Relaxed structures from a DFT study of an adatom of O on free-standing monolayer phosphorene

They can include metastable forms and reference structures, such as a clean host or a free molecule. Learned potentials proposed many of the starting structures, and made any amorphous part.

A slab (OP144, charge +2), relaxed in r2SCAN+rVV10:
145
Lattice="19.7268 0 0 0 27.5215 0 0 0 18" pbc="T T F"
P 8.227 2.72 7.443
P 6.574 4.178 7.424
P 9.874 4.183 7.424
P 13.171 4.169 7.438
P 1.644 7.286 7.41
P 4.93 7.291 7.403
P 8.221 7.297 7.4
P 11.512 7.297 7.403
P 14.801 7.291 7.408
P 18.087 7.286 7.413
P 0.002 8.755 7.403
P 3.285 8.757 7.4
P 6.573 8.76 7.397
P 9.866 8.761 7.397
P 13.159 8.76 7.401
P 16.446 8.756 7.403
P 1.642 11.889 7.409
P 4.925 11.888 7.408
P 8.212 11.884 7.406
P 11.504 11.882 7.403
P 14.797 11.884 7.404
P 18.086 11.887 7.407
P 9.858 13.347 7.414
P 13.15 13.347 7.412
P 0 13.357 7.421
P 3.283 13.358 7.423
P 6.569 13.353 7.419
P 16.441 13.352 7.414
P 11.497 16.457 7.441
P 14.796 16.462 7.442
P 1.644 2.663 7.517
P 4.935 2.7 7.461
P 11.517 2.715 7.45
P 14.807 2.692 7.482
P 18.096 2.664 7.523
P 0.006 4.135 7.476
P 3.275 4.147 7.456
P 16.462 4.142 7.464
P 1.638 16.505 7.492
P 4.909 16.498 7.481
P 8.2 16.472 7.455
P 18.096 16.492 7.473
P 6.564 17.948 7.499
P 9.854 17.926 7.468
P 13.144 17.92 7.46
P 16.435 17.939 7.479
P 0 17.976 7.532
P 3.275 17.976 7.539
P 8.209 21.019 7.503
P 11.504 21.016 7.482
P 14.795 21.027 7.523
P 9.859 22.48 7.467
P 13.142 22.485 7.493
P 8.229 25.674 7.486
P 11.512 25.679 7.461
P 14.788 25.658 7.544
P 6.576 27.132 7.511
P 9.867 27.143 7.471
P 13.162 27.14 7.493
P 4.903 21.076 7.597
P 6.582 22.502 7.551
P 16.404 22.527 7.621
P 4.968 25.632 7.613
P 16.467 27.085 7.586
P 18.099 21.129 7.678
P 1.625 21.156 7.74
P 3.297 22.582 7.7
P 18.073 25.578 7.693
P 0.02 27.003 7.729
P 3.271 27.028 7.666
P 19.72 22.628 7.881
P 1.65 25.53 7.876
P 8.238 1.932 9.55
P 0.005 5.018 9.544
P 3.292 5.016 9.531
P 6.58 5.021 9.509
P 9.868 5.023 9.51
P 13.157 5.021 9.521
P 16.445 5.018 9.537
P 1.649 6.483 9.513
P 4.934 6.483 9.502
P 8.223 6.486 9.498
P 11.513 6.485 9.502
P 14.802 6.483 9.509
P 18.088 6.483 9.516
P 0 9.585 9.495
P 3.286 9.584 9.493
P 6.573 9.584 9.49
P 9.863 9.586 9.49
P 13.153 9.588 9.492
P 16.441 9.587 9.493
P 4.929 11.049 9.496
P 8.217 11.048 9.495
P 1.643 11.05 9.497
P 11.507 11.05 9.493
P 14.798 11.052 9.494
P 18.084 11.052 9.496
P 3.283 14.155 9.528
P 6.569 14.155 9.522
P 9.857 14.153 9.515
P 13.147 14.151 9.512
P 16.436 14.155 9.516
P 19.722 14.155 9.526
P 8.214 15.618 9.537
P 11.502 15.615 9.527
P 14.79 15.616 9.526
P 18.079 15.622 9.547
P 9.884 23.347 9.545
P 11.487 24.82 9.542
P 13.141 0.449 9.585
P 6.599 0.47 9.592
P 9.87 0.457 9.563
P 1.66 1.917 9.641
P 4.963 1.944 9.576
P 11.509 1.922 9.555
P 14.788 1.911 9.591
P 18.076 1.911 9.645
P 1.639 15.62 9.56
P 4.926 15.62 9.553
P 6.583 18.732 9.606
P 9.862 18.721 9.572
P 13.133 18.712 9.566
P 16.408 18.696 9.592
P 8.229 20.195 9.598
P 11.501 20.186 9.576
P 14.772 20.173 9.606
P 6.694 23.336 9.637
P 13.087 23.344 9.577
P 8.285 24.823 9.574
P 14.677 24.831 9.633
P 16.428 0.444 9.658
P 3.331 0.481 9.701
P 3.295 18.731 9.66
P 19.712 18.723 9.657
P 4.942 20.199 9.671
P 18.04 20.159 9.715
P 16.253 23.334 9.714
P 5.12 24.836 9.71
P 0.004 0.451 9.751
P 1.639 20.19 9.764
P 3.49 23.403 9.791
P 17.883 24.768 9.788
P 19.326 23.145 10.057
P 2.042 25.023 10.055
O 0.824 24.079 10.603

A slab (OP144, charge +2), relaxed in r2SCAN+rVV10:
145
Lattice="19.7268 0 0 0 27.5215 0 0 0 18" pbc="T T F"
P 0 4.17 7.448
P 3.299 4.17 7.443
P 16.428 4.17 7.442
P 1.645 7.295 7.415
P 4.933 7.296 7.414
P 8.219 7.294 7.417
P 11.508 7.294 7.417
P 14.794 7.296 7.413
P 18.082 7.295 7.414
P 0 8.763 7.41
P 3.289 8.763 7.411
P 6.576 8.762 7.412
P 9.863 8.759 7.412
P 13.15 8.762 7.412
P 16.438 8.763 7.41
P 1.644 11.886 7.41
P 4.931 11.887 7.411
P 8.219 11.886 7.413
P 11.508 11.886 7.413
P 14.796 11.887 7.411
P 18.083 11.886 7.41
P 0 13.354 7.416
P 3.287 13.353 7.416
P 6.575 13.352 7.416
P 9.863 13.351 7.416
P 13.152 13.352 7.416
P 16.44 13.353 7.415
P 1.642 16.479 7.435
P 4.929 16.478 7.432
P 8.219 16.475 7.43
P 11.508 16.475 7.43
P 14.798 16.478 7.432
P 18.085 16.479 7.435
P 3.286 17.945 7.447
P 6.576 17.941 7.444
P 9.864 17.94 7.442
P 13.151 17.941 7.443
P 16.441 17.945 7.447
P 0 27.07 7.441
P 1.647 2.701 7.475
P 4.932 2.69 7.483
P 8.221 2.692 7.476
P 11.506 2.692 7.476
P 14.795 2.69 7.482
P 18.081 2.701 7.475
P 6.576 4.154 7.454
P 9.863 4.157 7.452
P 13.151 4.154 7.453
P 0 17.948 7.451
P 1.633 21.076 7.501
P 4.931 21.058 7.481
P 8.219 21.064 7.481
P 11.508 21.064 7.48
P 14.796 21.058 7.481
P 18.095 21.076 7.501
P 3.288 22.526 7.503
P 6.573 22.526 7.501
P 9.864 22.528 7.5
P 13.154 22.526 7.501
P 16.439 22.526 7.502
P 0 22.554 7.548
P 4.929 25.635 7.537
P 8.218 25.636 7.523
P 11.509 25.636 7.523
P 14.798 25.635 7.536
P 3.283 27.097 7.534
P 6.573 27.099 7.521
P 9.864 27.099 7.517
P 13.154 27.099 7.52
P 16.444 27.097 7.533
P 1.652 25.621 7.589
P 18.075 25.621 7.588
P 0 0.499 9.461
P 0 5.02 9.527
P 3.288 5.017 9.524
P 6.575 5.017 9.532
P 9.864 5.016 9.532
P 13.152 5.017 9.532
P 16.439 5.017 9.524
P 1.646 6.485 9.513
P 4.933 6.482 9.513
P 8.219 6.48 9.515
P 11.508 6.48 9.515
P 14.794 6.482 9.512
P 18.081 6.485 9.512
P 0 9.59 9.5
P 3.287 9.591 9.502
P 6.575 9.592 9.503
P 9.864 9.591 9.502
P 13.152 9.592 9.503
P 16.439 9.591 9.501
P 1.644 11.057 9.502
P 4.931 11.057 9.503
P 8.22 11.056 9.504
P 11.507 11.056 9.504
P 14.796 11.057 9.502
P 18.083 11.057 9.501
P 0 14.17 9.513
P 3.287 14.171 9.513
P 6.575 14.172 9.512
P 9.864 14.171 9.512
P 13.152 14.172 9.512
P 16.44 14.171 9.512
P 1.644 15.637 9.521
P 4.931 15.637 9.518
P 8.22 15.636 9.517
P 11.508 15.636 9.517
P 14.796 15.637 9.518
P 18.083 15.637 9.52
P 6.576 18.745 9.545
P 9.864 18.746 9.544
P 13.151 18.745 9.545
P 16.439 18.746 9.55
P 3.297 0.425 9.617
P 6.579 0.428 9.604
P 9.864 0.428 9.601
P 13.148 0.428 9.604
P 16.43 0.425 9.617
P 1.688 1.939 9.589
P 4.937 1.894 9.589
P 8.222 1.894 9.581
P 11.506 1.894 9.581
P 14.79 1.894 9.589
P 18.039 1.939 9.588
P 0 18.747 9.556
P 3.288 18.746 9.55
P 1.645 20.212 9.581
P 4.933 20.21 9.566
P 8.22 20.21 9.563
P 11.507 20.21 9.563
P 14.794 20.21 9.565
P 18.082 20.212 9.581
P 3.291 23.319 9.601
P 6.577 23.333 9.602
P 9.864 23.336 9.6
P 13.15 23.333 9.602
P 16.436 23.319 9.601
P 4.929 24.792 9.624
P 8.219 24.8 9.613
P 11.508 24.8 9.612
P 14.798 24.792 9.623
P 0 23.343 9.662
P 1.662 24.803 9.692
P 18.065 24.803 9.692
O 0 27.051 10.59

A slab (OP144, charge +1, net moment 1 μB), relaxed in r2SCAN+rVV10:
145
Lattice="19.7268 0 0 0 27.5215 0 0 0 18" pbc="T T F"
P 11.504 21.009 7.45
P 9.859 22.476 7.427
P 11.512 25.688 7.43
P 4.935 2.718 7.5
P 8.227 2.737 7.476
P 11.517 2.732 7.482
P 14.807 2.709 7.516
P 0.006 4.153 7.539
P 3.274 4.166 7.519
P 6.574 4.197 7.482
P 9.874 4.202 7.48
P 13.171 4.188 7.496
P 16.462 4.161 7.525
P 1.644 7.291 7.512
P 4.929 7.297 7.5
P 8.22 7.302 7.492
P 11.512 7.302 7.494
P 14.802 7.296 7.503
P 18.088 7.291 7.513
P 0.002 8.761 7.512
P 3.284 8.763 7.507
P 6.572 8.766 7.499
P 9.866 8.768 7.495
P 13.159 8.765 7.499
P 16.447 8.762 7.507
P 1.642 11.878 7.509
P 4.924 11.877 7.504
P 8.211 11.874 7.496
P 11.504 11.871 7.492
P 14.798 11.873 7.496
P 18.087 11.876 7.504
P 0 13.348 7.507
P 3.283 13.348 7.508
P 6.568 13.343 7.498
P 9.858 13.337 7.489
P 13.15 13.337 7.487
P 16.442 13.342 7.495
P 11.497 16.438 7.472
P 14.796 16.443 7.474
P 1.638 16.487 7.531
P 4.909 16.48 7.518
P 8.2 16.453 7.488
P 18.097 16.475 7.512
P 6.563 17.932 7.509
P 9.854 17.909 7.474
P 13.144 17.904 7.468
P 16.435 17.923 7.491
P 0 17.961 7.549
P 8.21 21.011 7.471
P 14.795 21.018 7.494
P 6.582 22.496 7.509
P 13.143 22.481 7.453
P 8.227 25.683 7.457
P 14.788 25.668 7.51
P 6.576 27.146 7.5
P 9.866 27.155 7.455
P 13.16 27.152 7.476
P 1.644 2.679 7.558
P 18.096 2.68 7.563
P 3.275 17.96 7.556
P 4.905 21.064 7.565
P 16.404 22.521 7.582
P 4.967 25.642 7.585
P 16.465 27.1 7.569
P 1.623 21.145 7.711
P 18.1 21.122 7.653
P 3.297 22.573 7.654
P 18.073 25.591 7.655
P 0.021 27.018 7.715
P 3.271 27.041 7.658
P 19.721 22.622 7.846
P 1.649 25.54 7.849
P 11.501 20.2 9.549
P 9.885 23.343 9.503
P 13.087 23.341 9.534
P 8.284 24.819 9.536
P 11.486 24.818 9.504
P 9.87 0.44 9.556
P 13.14 0.431 9.577
P 6.6 0.454 9.591
P 4.964 1.932 9.599
P 8.24 1.917 9.569
P 11.509 1.907 9.572
P 14.786 1.895 9.61
P 0.005 5.005 9.619
P 3.293 5.004 9.605
P 6.581 5.009 9.578
P 9.868 5.011 9.576
P 13.156 5.009 9.588
P 16.444 5.005 9.609
P 1.649 6.473 9.606
P 4.935 6.473 9.591
P 8.223 6.477 9.582
P 11.513 6.477 9.585
P 14.801 6.474 9.595
P 18.087 6.473 9.607
P 0 9.587 9.602
P 3.287 9.586 9.599
P 6.574 9.586 9.591
P 9.863 9.588 9.587
P 13.153 9.589 9.59
P 16.44 9.589 9.597
P 1.644 11.055 9.601
P 4.93 11.054 9.596
P 8.218 11.053 9.588
P 11.507 11.055 9.586
P 14.797 11.057 9.59
P 18.084 11.057 9.598
P 3.283 14.169 9.601
P 6.57 14.168 9.589
P 9.858 14.165 9.578
P 13.147 14.165 9.575
P 16.435 14.168 9.585
P 19.721 14.169 9.6
P 1.639 15.636 9.611
P 4.927 15.636 9.602
P 8.215 15.633 9.581
P 11.502 15.63 9.568
P 14.789 15.632 9.57
P 18.078 15.637 9.598
P 6.585 18.745 9.603
P 9.862 18.733 9.565
P 13.131 18.723 9.561
P 16.406 18.708 9.591
P 4.944 20.215 9.647
P 8.231 20.208 9.572
P 14.771 20.186 9.584
P 6.693 23.33 9.594
P 14.678 24.83 9.593
P 0.003 0.432 9.75
P 16.427 0.425 9.653
P 3.333 0.466 9.704
P 1.659 1.902 9.669
P 18.074 1.895 9.671
P 3.297 18.745 9.664
P 19.711 18.738 9.661
P 1.641 20.207 9.744
P 18.038 20.172 9.697
P 16.256 23.333 9.672
P 3.486 23.391 9.744
P 5.116 24.828 9.673
P 17.885 24.77 9.744
P 19.324 23.146 10.02
P 2.046 25.013 10.022
O 0.822 24.078 10.573

A slab (OP144, charge +1, net moment 1 μB), relaxed in r2SCAN+rVV10:
145
Lattice="19.7268 0 0 0 27.5215 0 0 0 18" pbc="T T F"
P 8.219 2.702 7.448
P 11.508 2.703 7.448
P 0 4.181 7.449
P 3.295 4.185 7.438
P 6.575 4.17 7.445
P 9.863 4.17 7.44
P 13.153 4.17 7.444
P 16.432 4.183 7.44
P 1.644 7.298 7.441
P 4.933 7.299 7.432
P 8.219 7.298 7.431
P 11.509 7.297 7.431
P 14.795 7.299 7.433
P 18.083 7.298 7.442
P 0 8.767 7.437
P 3.288 8.767 7.435
P 6.577 8.767 7.431
P 9.864 8.764 7.43
P 13.151 8.766 7.432
P 16.439 8.767 7.436
P 1.643 11.883 7.436
P 4.93 11.883 7.432
P 8.219 11.882 7.429
P 11.509 11.882 7.43
P 14.797 11.882 7.433
P 18.084 11.883 7.436
P 6.575 13.349 7.429
P 9.864 13.348 7.427
P 13.152 13.349 7.43
P 0 13.351 7.435
P 3.287 13.351 7.433
P 16.44 13.351 7.434
P 1.641 16.468 7.436
P 4.928 16.467 7.428
P 8.219 16.464 7.422
P 11.508 16.464 7.422
P 14.799 16.467 7.429
P 18.085 16.468 7.437
P 0 17.938 7.44
P 3.285 17.936 7.432
P 6.575 17.931 7.424
P 9.864 17.931 7.42
P 13.152 17.931 7.425
P 16.442 17.936 7.434
P 4.93 21.047 7.433
P 14.797 21.046 7.435
P 8.218 21.054 7.428
P 11.509 21.054 7.428
P 3.287 22.517 7.446
P 6.572 22.519 7.438
P 9.864 22.52 7.435
P 13.155 22.518 7.439
P 16.439 22.517 7.449
P 0.001 27.083 7.421
P 1.647 2.713 7.461
P 4.931 2.704 7.458
P 14.796 2.703 7.46
P 18.081 2.711 7.464
P 1.632 21.064 7.46
P 18.094 21.063 7.463
P -0.001 22.544 7.497
P 1.648 25.629 7.545
P 4.925 25.639 7.475
P 8.217 25.641 7.455
P 11.509 25.64 7.456
P 14.801 25.639 7.475
P 18.077 25.631 7.542
P 3.279 27.106 7.489
P 6.57 27.106 7.463
P 9.864 27.107 7.456
P 13.156 27.105 7.464
P 16.446 27.107 7.493
P 0.001 0.504 9.443
P 9.864 0.416 9.544
P 8.222 1.884 9.542
P 11.504 1.885 9.542
P 0.001 5.012 9.534
P 3.292 5.011 9.526
P 6.577 5.009 9.53
P 9.863 5.006 9.527
P 13.151 5.008 9.53
P 16.436 5.011 9.527
P 1.647 6.479 9.532
P 4.935 6.478 9.525
P 8.221 6.474 9.523
P 11.506 6.474 9.523
P 14.792 6.478 9.525
P 18.081 6.479 9.533
P 0 9.592 9.526
P 3.289 9.592 9.525
P 6.577 9.592 9.522
P 9.864 9.591 9.52
P 13.151 9.592 9.523
P 16.438 9.592 9.526
P 1.645 11.06 9.527
P 4.933 11.06 9.523
P 8.221 11.059 9.521
P 11.507 11.058 9.521
P 14.794 11.059 9.524
P 18.082 11.06 9.527
P 0 14.175 9.527
P 3.289 14.175 9.524
P 6.576 14.176 9.519
P 9.863 14.175 9.517
P 13.151 14.176 9.52
P 16.438 14.175 9.525
P 1.645 15.643 9.527
P 4.932 15.643 9.52
P 8.22 15.643 9.514
P 11.507 15.643 9.515
P 14.795 15.643 9.521
P 18.083 15.643 9.528
P 0.001 18.754 9.536
P 3.289 18.754 9.525
P 6.578 18.753 9.515
P 9.863 18.755 9.512
P 13.148 18.753 9.517
P 16.437 18.752 9.527
P 1.646 20.221 9.545
P 4.935 20.22 9.522
P 8.22 20.221 9.516
P 11.506 20.221 9.517
P 14.792 20.219 9.525
P 18.081 20.22 9.547
P 3.294 23.317 9.54
P 6.577 23.334 9.534
P 9.863 23.336 9.529
P 13.149 23.333 9.535
P 16.434 23.319 9.543
P 8.22 24.802 9.54
P 11.507 24.801 9.541
P 3.3 0.418 9.574
P 6.579 0.416 9.551
P 13.146 0.417 9.551
P 16.427 0.418 9.579
P 1.693 1.937 9.569
P 4.941 1.888 9.555
P 14.786 1.888 9.558
P 18.034 1.936 9.573
P 0 23.336 9.609
P 1.662 24.798 9.641
P 4.93 24.794 9.558
P 14.796 24.794 9.559
P 18.066 24.799 9.638
O 0.006 27.063 10.58

A slab (OP144), relaxed in r2SCAN+rVV10:
145
Lattice="19.7268 0 0 0 27.5215 0 0 0 18" pbc="T T F"
P 3.297 4.184 7.448
P 16.431 4.184 7.447
P 1.646 7.293 7.435
P 4.935 7.294 7.432
P 8.22 7.292 7.433
P 11.507 7.292 7.433
P 14.793 7.294 7.431
P 18.081 7.293 7.435
P 0 8.762 7.421
P 3.29 8.763 7.423
P 6.578 8.764 7.425
P 9.864 8.762 7.426
P 13.149 8.764 7.424
P 16.437 8.763 7.423
P 1.644 11.882 7.415
P 4.932 11.881 7.415
P 8.22 11.88 7.416
P 11.507 11.88 7.415
P 14.795 11.881 7.415
P 18.083 11.882 7.414
P 0 13.352 7.412
P 3.288 13.352 7.412
P 6.576 13.351 7.413
P 9.863 13.35 7.414
P 13.151 13.351 7.413
P 16.439 13.352 7.412
P 1.643 16.472 7.422
P 4.93 16.471 7.419
P 8.219 16.467 7.418
P 11.507 16.467 7.417
P 14.797 16.47 7.419
P 18.085 16.472 7.422
P 0 17.943 7.429
P 3.287 17.942 7.426
P 6.576 17.938 7.423
P 9.863 17.937 7.422
P 13.151 17.938 7.423
P 16.44 17.941 7.425
P 4.932 21.047 7.438
P 14.795 21.048 7.438
P 8.22 21.054 7.437
P 11.507 21.054 7.437
P 3.289 22.518 7.447
P 6.574 22.521 7.446
P 9.863 22.524 7.445
P 13.153 22.521 7.446
P 16.439 22.519 7.448
P 0 27.078 7.423
P 1.647 2.713 7.466
P 4.933 2.702 7.468
P 8.22 2.701 7.459
P 11.507 2.701 7.459
P 14.794 2.702 7.467
P 18.081 2.713 7.465
P 0.001 4.183 7.451
P 6.577 4.17 7.455
P 9.863 4.172 7.45
P 13.15 4.171 7.453
P 1.633 21.064 7.459
P 18.094 21.064 7.459
P 0 22.546 7.492
P 1.652 25.626 7.535
P 4.93 25.638 7.477
P 8.218 25.64 7.463
P 11.508 25.639 7.463
P 14.797 25.637 7.476
P 18.075 25.625 7.533
P 3.283 27.105 7.486
P 6.573 27.108 7.471
P 9.864 27.109 7.465
P 13.154 27.108 7.47
P 16.443 27.105 7.486
P 0 0.495 9.443
P 0 5.016 9.533
P 3.291 5.015 9.532
P 6.577 5.01 9.538
P 9.863 5.008 9.535
P 13.15 5.01 9.537
P 16.437 5.015 9.531
P 1.646 6.485 9.529
P 4.936 6.483 9.526
P 8.221 6.479 9.527
P 11.506 6.479 9.527
P 14.792 6.482 9.526
P 18.081 6.484 9.529
P 0 9.593 9.506
P 3.288 9.594 9.509
P 6.576 9.594 9.511
P 9.864 9.594 9.512
P 13.151 9.594 9.511
P 16.439 9.594 9.509
P 1.644 11.063 9.506
P 4.932 11.064 9.507
P 8.22 11.064 9.507
P 11.507 11.064 9.507
P 14.795 11.064 9.506
P 18.083 11.063 9.505
P 0 14.172 9.502
P 3.288 14.172 9.503
P 6.575 14.172 9.503
P 9.864 14.171 9.503
P 13.152 14.172 9.502
P 16.439 14.172 9.502
P 1.644 15.641 9.509
P 4.931 15.642 9.507
P 8.22 15.641 9.505
P 11.507 15.641 9.505
P 14.796 15.642 9.506
P 18.083 15.641 9.508
P 0 18.751 9.526
P 3.289 18.751 9.521
P 6.577 18.751 9.516
P 9.864 18.751 9.514
P 13.15 18.75 9.516
P 16.438 18.751 9.52
P 1.645 20.22 9.54
P 4.933 20.22 9.525
P 8.22 20.221 9.522
P 11.507 20.22 9.522
P 14.794 20.22 9.524
P 18.082 20.22 9.54
P 3.293 23.317 9.541
P 6.578 23.333 9.54
P 9.863 23.336 9.539
P 13.149 23.333 9.541
P 16.434 23.318 9.542
P 8.219 24.805 9.547
P 11.508 24.804 9.548
P 3.3 0.411 9.572
P 6.58 0.415 9.559
P 9.864 0.413 9.554
P 13.148 0.415 9.558
P 16.427 0.411 9.572
P 1.692 1.928 9.569
P 4.938 1.886 9.563
P 8.222 1.885 9.552
P 11.505 1.885 9.551
P 14.788 1.886 9.562
P 18.035 1.928 9.568
P 0 23.339 9.601
P 1.663 24.8 9.63
P 4.93 24.795 9.559
P 14.797 24.795 9.559
P 18.064 24.8 9.629
O 0.001 27.063 10.588

A slab (OP144), relaxed in r2SCAN+rVV10:
145
Lattice="19.7268 0 0 0 27.5215 0 0 0 18" pbc="T T F"
P 11.504 21.007 7.449
P 9.859 22.478 7.424
P 8.226 25.68 7.45
P 11.511 25.683 7.422
P 9.866 27.154 7.445
P 4.935 2.716 7.494
P 8.227 2.734 7.468
P 11.517 2.731 7.472
P 14.807 2.708 7.508
P 0.006 4.152 7.533
P 3.273 4.165 7.515
P 6.575 4.197 7.474
P 9.873 4.203 7.47
P 13.171 4.189 7.487
P 16.462 4.161 7.519
P 1.644 7.291 7.507
P 4.928 7.296 7.493
P 8.22 7.301 7.483
P 11.512 7.3 7.484
P 14.803 7.295 7.494
P 18.088 7.29 7.506
P 0.002 8.761 7.506
P 3.284 8.764 7.501
P 6.572 8.767 7.491
P 9.866 8.77 7.485
P 13.159 8.767 7.489
P 16.447 8.763 7.499
P 1.642 11.88 7.508
P 4.924 11.879 7.502
P 8.211 11.875 7.491
P 11.504 11.872 7.487
P 14.799 11.875 7.491
P 18.087 11.878 7.502
P 6.568 13.347 7.499
P 9.858 13.341 7.488
P 13.15 13.34 7.486
P 16.442 13.346 7.495
P 0 13.351 7.509
P 3.283 13.352 7.511
P 11.498 16.437 7.476
P 14.796 16.444 7.479
P 1.638 16.488 7.539
P 4.909 16.479 7.525
P 8.2 16.452 7.493
P 18.097 16.476 7.52
P 6.564 17.933 7.514
P 9.854 17.91 7.478
P 13.144 17.906 7.473
P 16.436 17.925 7.5
P 8.211 21.01 7.469
P 14.794 21.015 7.498
P 6.582 22.496 7.505
P 13.144 22.481 7.452
P 14.788 25.664 7.505
P 6.576 27.147 7.493
P 13.16 27.151 7.466
P 1.644 2.678 7.555
P 18.096 2.679 7.559
P 0 17.963 7.56
P 3.275 17.962 7.564
P 4.907 21.058 7.564
P 16.404 22.52 7.584
P 3.298 22.568 7.646
P 4.967 25.641 7.58
P 18.073 25.592 7.645
P 16.463 27.102 7.561
P 1.622 21.141 7.714
P 18.1 21.12 7.66
P 0.022 27.019 7.711
P 3.27 27.041 7.656
P 1.649 25.54 7.848
P 19.722 22.621 7.851
P 9.871 0.437 9.545
P 11.5 20.204 9.549
P 9.884 23.343 9.498
P 13.087 23.342 9.53
P 8.283 24.822 9.528
P 11.486 24.821 9.497
P 13.139 0.429 9.566
P 16.425 0.423 9.643
P 6.601 0.452 9.582
P 4.967 1.933 9.593
P 8.242 1.918 9.56
P 11.508 1.907 9.561
P 14.784 1.895 9.6
P 0.005 5.005 9.611
P 3.294 5.005 9.599
P 6.582 5.008 9.568
P 9.869 5.01 9.565
P 13.155 5.008 9.577
P 16.442 5.005 9.6
P 1.649 6.473 9.599
P 4.937 6.474 9.582
P 8.224 6.479 9.571
P 11.512 6.479 9.573
P 14.8 6.475 9.584
P 18.087 6.473 9.599
P 0 9.585 9.595
P 3.287 9.584 9.592
P 6.575 9.583 9.583
P 9.864 9.584 9.577
P 13.152 9.586 9.579
P 16.439 9.586 9.588
P 1.644 11.054 9.596
P 4.931 11.053 9.591
P 8.218 11.053 9.581
P 11.507 11.055 9.578
P 14.796 11.056 9.583
P 18.083 11.055 9.592
P 3.284 14.167 9.604
P 6.571 14.165 9.59
P 9.858 14.161 9.578
P 13.147 14.161 9.574
P 16.434 14.165 9.585
P 19.721 14.166 9.602
P 1.639 15.635 9.617
P 4.928 15.635 9.607
P 8.216 15.632 9.583
P 11.502 15.629 9.57
P 14.789 15.632 9.573
P 18.077 15.635 9.603
P 6.587 18.746 9.606
P 9.863 18.734 9.566
P 13.129 18.724 9.565
P 16.404 18.708 9.598
P 4.946 20.219 9.647
P 8.232 20.212 9.57
P 14.769 20.189 9.587
P 6.692 23.33 9.587
P 14.678 24.833 9.588
P 0.002 0.431 9.743
P 3.334 0.467 9.699
P 1.659 1.901 9.664
P 18.072 1.894 9.665
P 3.299 18.747 9.671
P 19.712 18.74 9.669
P 1.642 20.21 9.747
P 18.036 20.174 9.704
P 16.257 23.336 9.67
P 3.485 23.387 9.733
P 5.113 24.828 9.667
P 17.886 24.776 9.734
P 19.321 23.152 10.022
P 2.049 25.011 10.02
O 0.822 24.082 10.578

A slab (OP144), relaxed in HSE06:
145
Lattice="19.7035 0 0 0 27.4992 0 0 0 18" pbc="T T F"
P 1.644 2.695 7.424
P 4.927 2.685 7.421
P 8.21 2.684 7.41
P 11.493 2.684 7.41
P 14.776 2.685 7.421
P 18.06 2.694 7.424
P 0 4.164 7.391
P 3.292 4.165 7.385
P 6.569 4.154 7.387
P 9.852 4.155 7.383
P 13.135 4.154 7.387
P 16.412 4.165 7.385
P 1.643 7.294 7.367
P 4.927 7.294 7.362
P 8.21 7.293 7.36
P 11.494 7.293 7.36
P 14.776 7.294 7.362
P 18.061 7.294 7.367
P 0 8.763 7.369
P 3.285 8.764 7.369
P 6.569 8.765 7.367
P 9.852 8.763 7.367
P 13.135 8.765 7.367
P 16.419 8.764 7.369
P 1.642 11.891 7.415
P 4.925 11.89 7.413
P 8.21 11.89 7.412
P 11.494 11.89 7.412
P 14.778 11.89 7.413
P 18.062 11.891 7.415
P 0 13.36 7.444
P 3.284 13.359 7.443
P 6.568 13.359 7.441
P 9.852 13.358 7.44
P 13.136 13.359 7.441
P 16.42 13.36 7.443
P 1.64 16.467 7.51
P 4.924 16.466 7.505
P 8.21 16.462 7.502
P 11.494 16.462 7.502
P 14.78 16.466 7.505
P 18.063 16.467 7.51
P 0 17.937 7.535
P 3.282 17.935 7.53
P 6.568 17.931 7.525
P 9.852 17.93 7.523
P 13.136 17.931 7.525
P 16.421 17.935 7.531
P 4.926 21.02 7.547
P 8.21 21.026 7.544
P 11.494 21.026 7.544
P 14.778 21.02 7.547
P 3.284 22.489 7.548
P 6.565 22.491 7.542
P 9.852 22.494 7.54
P 13.138 22.491 7.543
P 16.42 22.489 7.548
P 4.922 25.593 7.527
P 8.208 25.595 7.507
P 11.496 25.595 7.507
P 14.781 25.593 7.527
P 0 27.032 7.477
P 3.278 27.061 7.51
P 6.564 27.062 7.487
P 9.852 27.063 7.478
P 13.14 27.062 7.487
P 16.425 27.061 7.51
P 1.63 21.036 7.57
P 18.073 21.036 7.57
P 0 22.516 7.594
P 1.649 25.583 7.594
P 18.054 25.583 7.594
P 9.852 5.005 9.449
P 1.644 6.478 9.445
P 4.93 6.477 9.44
P 8.211 6.474 9.438
P 11.492 6.474 9.438
P 14.773 6.476 9.44
P 18.059 6.478 9.445
P 6.574 0.436 9.543
P 9.852 0.433 9.536
P 13.13 0.436 9.543
P 0 0.524 9.462
P 4.936 1.908 9.517
P 8.214 1.904 9.504
P 11.49 1.904 9.504
P 14.767 1.907 9.517
P 1.695 1.951 9.532
P 18.009 1.951 9.532
P 0 5.012 9.454
P 3.288 5.011 9.451
P 6.57 5.006 9.452
P 13.134 5.006 9.452
P 16.416 5.011 9.451
P 0 9.565 9.454
P 3.285 9.565 9.454
P 6.569 9.565 9.453
P 9.852 9.565 9.452
P 13.135 9.565 9.453
P 16.419 9.565 9.454
P 1.642 11.033 9.477
P 4.927 11.033 9.476
P 8.21 11.033 9.474
P 11.493 11.033 9.474
P 14.777 11.033 9.476
P 18.061 11.033 9.477
P 0 14.137 9.539
P 3.284 14.137 9.537
P 6.568 14.137 9.535
P 9.852 14.136 9.535
P 13.136 14.137 9.535
P 16.419 14.137 9.538
P 3.3 0.436 9.563
P 16.403 0.435 9.563
P 1.642 15.606 9.571
P 4.926 15.606 9.567
P 8.21 15.606 9.564
P 11.493 15.606 9.564
P 14.777 15.606 9.567
P 18.061 15.606 9.571
P 0 18.73 9.625
P 3.286 18.729 9.618
P 6.57 18.728 9.611
P 9.852 18.729 9.609
P 13.134 18.729 9.612
P 16.418 18.729 9.618
P 1.644 20.199 9.641
P 4.928 20.199 9.624
P 8.211 20.199 9.62
P 11.493 20.199 9.62
P 14.775 20.199 9.624
P 18.06 20.199 9.641
P 3.293 23.308 9.621
P 6.572 23.328 9.614
P 9.852 23.332 9.611
P 13.132 23.328 9.615
P 16.411 23.308 9.621
P 4.925 24.789 9.613
P 8.21 24.8 9.595
P 11.493 24.8 9.595
P 14.779 24.789 9.613
P 0 23.331 9.68
P 1.663 24.791 9.689
P 18.04 24.79 9.689
O 0.001 27.123 10.64
